Relaxed structures: R-3c Zr3O(0001) on P-6m2 MoP(0001)

1 cell of Zr3O(0001) on 3 of MoP(0001), with [11-20] along [1-100]; the film is strained by −0.9% and −0.9% in the plane and +0.8% along its normal. The learned potential PET-MAD placed the film on the substrate, for up to three pairs of terminations. DFT then relaxed up to 6 Å on each side of the interface, with the rest of the substrate held and the rest of the film rigid, and the same atoms of each slab alone.

The interface (12 Mo, 5 O, 12 P and 15 Zr atoms), relaxed in r2SCAN+rVV10:
44
Lattice="0 5.5932 0 -4.8438 -2.7966 0 0 0 38.4" pbc="T T F"
Mo -4.842 -2.796 7.056
Mo -3.228 0.001 7.056
Mo -1.613 2.797 7.056
P -4.843 -0.93 8.484
P -1.614 -0.93 8.484
P -3.228 1.867 8.484
Mo -3.229 0 10.151
Mo 0 0 10.151
Mo -1.615 2.797 10.151
P -1.615 -0.932 11.73
P -3.229 1.864 11.73
P 0 1.864 11.73
Mo -3.227 -0.001 13.337
Mo -1.613 2.796 13.337
Mo 0 5.592 13.337
P -3.229 1.864 14.928
P 0 1.864 14.928
P -1.615 4.66 14.934
Mo -3.233 0 16.509
Mo -4.838 2.798 16.508
Mo -1.613 2.789 16.509
P -3.229 1.864 18.083
P -0.001 1.862 18.09
P -1.614 4.66 18.072
Zr -3.201 -0.015 19.972
Zr -1.617 2.82 19.976
Zr -0.018 5.575 19.975
O -1.614 4.659 21.321
Zr -3.229 -1.82 22.603
Zr -1.58 0.911 22.6
Zr -0.037 3.704 22.6
O -0.001 1.865 23.893
Zr -4.809 -2.775 25.201
Zr -3.267 0.024 25.202
Zr -1.615 2.757 25.202
O -3.228 1.868 26.507
Zr -1.656 0.904 27.797
Zr -3.187 3.706 27.8
Zr -0.002 3.776 27.798
O -1.611 -0.93 29.056
Zr -3.268 -0.051 30.34
Zr -0.025 0.065 30.347
Zr -1.558 2.785 30.342
O -4.842 -0.928 31.36

The strained slab of R-3c Zr3O(0001) alone (5 O and 15 Zr atoms), relaxed in r2SCAN+rVV10:
20
Lattice="0 5.5932 0 -4.8438 -2.7966 0 0 0 25.6" pbc="T T F"
Zr -3.21 -0.012 7.143
Zr -1.623 2.81 7.15
Zr -0.008 5.561 7.14
O -1.611 4.653 8.422
Zr -3.238 -1.823 9.668
Zr -1.566 0.913 9.66
Zr -0.031 3.692 9.667
O -4.841 -0.938 10.98
Zr -3.261 0.015 12.3
Zr -1.609 2.748 12.3
Zr -4.804 2.809 12.299
O -3.222 1.859 13.605
Zr -1.651 0.895 14.895
Zr -4.84 0.971 14.896
Zr -3.182 3.698 14.899
O -1.606 4.655 16.154
Zr -3.263 -0.06 17.438
Zr -0.019 0.056 17.445
Zr -1.553 2.777 17.44
O -4.837 -0.937 18.458

The interface (12 Mo, 5 O, 12 P and 15 Zr atoms), relaxed in r2SCAN+rVV10:
44
Lattice="0 5.5932 0 -4.8438 -2.7966 0 0 0 38.4" pbc="T T F"
P -4.843 -0.935 6.812
P -3.228 1.862 6.812
P -1.614 4.659 6.812
Mo -3.23 -0.003 8.403
Mo -1.615 2.793 8.403
Mo 0 5.59 8.403
P -1.615 -0.932 9.991
P -3.229 1.864 9.991
P 0 1.864 9.991
Mo -3.229 0 11.586
Mo 0 0 11.586
Mo -1.615 2.797 11.586
P -1.617 -0.924 13.179
P -3.232 1.872 13.178
P -0.002 1.873 13.178
Mo -4.843 -2.782 14.754
Mo -3.23 0.016 14.754
Mo -1.616 2.81 14.754
P -1.61 -0.895 16.394
P -3.231 1.905 16.401
P -0.005 1.905 16.39
Mo -4.84 -2.735 17.937
Mo -3.233 0.031 17.926
Mo -1.623 2.848 17.939
Zr -4.813 0.095 20.226
Zr -1.647 0.098 20.222
Zr -3.235 2.894 20.214
O -3.223 -0.89 21.585
Zr -4.831 -1.803 22.88
Zr -3.183 0.928 22.89
Zr -1.655 3.728 22.87
O -1.603 1.893 24.178
Zr -1.57 0.05 25.48
Zr -3.219 2.786 25.481
Zr -0.027 2.849 25.48
O -4.832 1.896 26.786
Zr -4.792 -1.858 28.079
Zr -3.261 0.932 28.076
Zr -1.606 3.805 28.077
O -3.216 -0.901 29.335
Zr -1.629 0.094 30.626
Zr -3.162 2.814 30.621
Zr -0.029 2.774 30.618
O -1.603 1.897 31.639

The interface (12 Mo, 5 O, 12 P and 15 Zr atoms), relaxed in r2SCAN+rVV10:
44
Lattice="0 5.5932 0 -4.8438 -2.7966 0 0 0 38.4" pbc="T T F"
P -4.843 -0.935 7.213
P -3.228 1.862 7.213
P -1.614 4.659 7.213
Mo -3.23 -0.003 8.804
Mo -1.615 2.793 8.804
Mo 0 5.59 8.804
P -1.615 -0.932 10.392
P -3.229 1.864 10.392
P 0 1.864 10.392
Mo -3.229 0 11.987
Mo 0 0 11.987
Mo -1.615 2.797 11.987
P -1.616 -0.933 13.574
P -3.231 1.865 13.573
P -0.003 1.864 13.574
Mo -3.231 -0.004 15.163
Mo -4.842 2.796 15.166
Mo -1.617 2.796 15.155
P -4.822 -0.943 16.803
P -1.617 -0.91 16.803
P -3.247 1.845 16.803
Mo -1.618 2.799 18.228
Mo -3.229 -0.005 18.38
Mo -4.843 2.794 18.374
O -1.616 2.784 20.232
Zr -3.312 -1.878 20.78
Zr -1.6 0.847 20.775
Zr -4.798 0.97 20.78
O -0.009 5.573 22.183
Zr -4.809 -0.987 23.485
Zr -1.619 -0.909 23.478
Zr -3.283 1.817 23.484
O -3.234 -0.026 24.787
Zr -1.655 0.926 26.09
Zr -3.198 3.721 26.089
Zr -0.003 3.66 26.09
O -1.618 2.773 27.395
Zr -0.044 1.805 28.682
Zr -3.238 1.883 28.685
Zr -1.575 4.614 28.692
O 0 5.567 29.934
Zr -4.838 0.915 31.244
Zr -1.589 0.897 31.249
Zr -3.25 3.69 31.247

The strained slab of R-3c Zr3O(0001) alone (5 O and 15 Zr atoms), relaxed in r2SCAN+rVV10:
20
Lattice="0 5.5932 0 -4.8438 -2.7966 0 0 0 25.6" pbc="T T F"
O -1.631 2.745 7.105
Zr -1.586 0.94 8.121
Zr -3.214 3.606 8.127
Zr -0.081 3.674 8.124
O -0.014 5.535 9.426
Zr -4.827 -1.002 10.673
Zr -3.27 1.787 10.672
Zr -1.629 4.638 10.676
O -3.24 -0.056 11.983
Zr -1.661 0.898 13.299
Zr -0.009 3.631 13.299
Zr -3.203 3.692 13.298
O -1.624 2.745 14.604
Zr -0.05 1.776 15.891
Zr -3.244 1.854 15.894
Zr -1.581 4.585 15.901
O -0.006 5.538 17.144
Zr -1.595 0.869 18.458
Zr -3.256 3.662 18.456
Zr 0 3.683 18.453
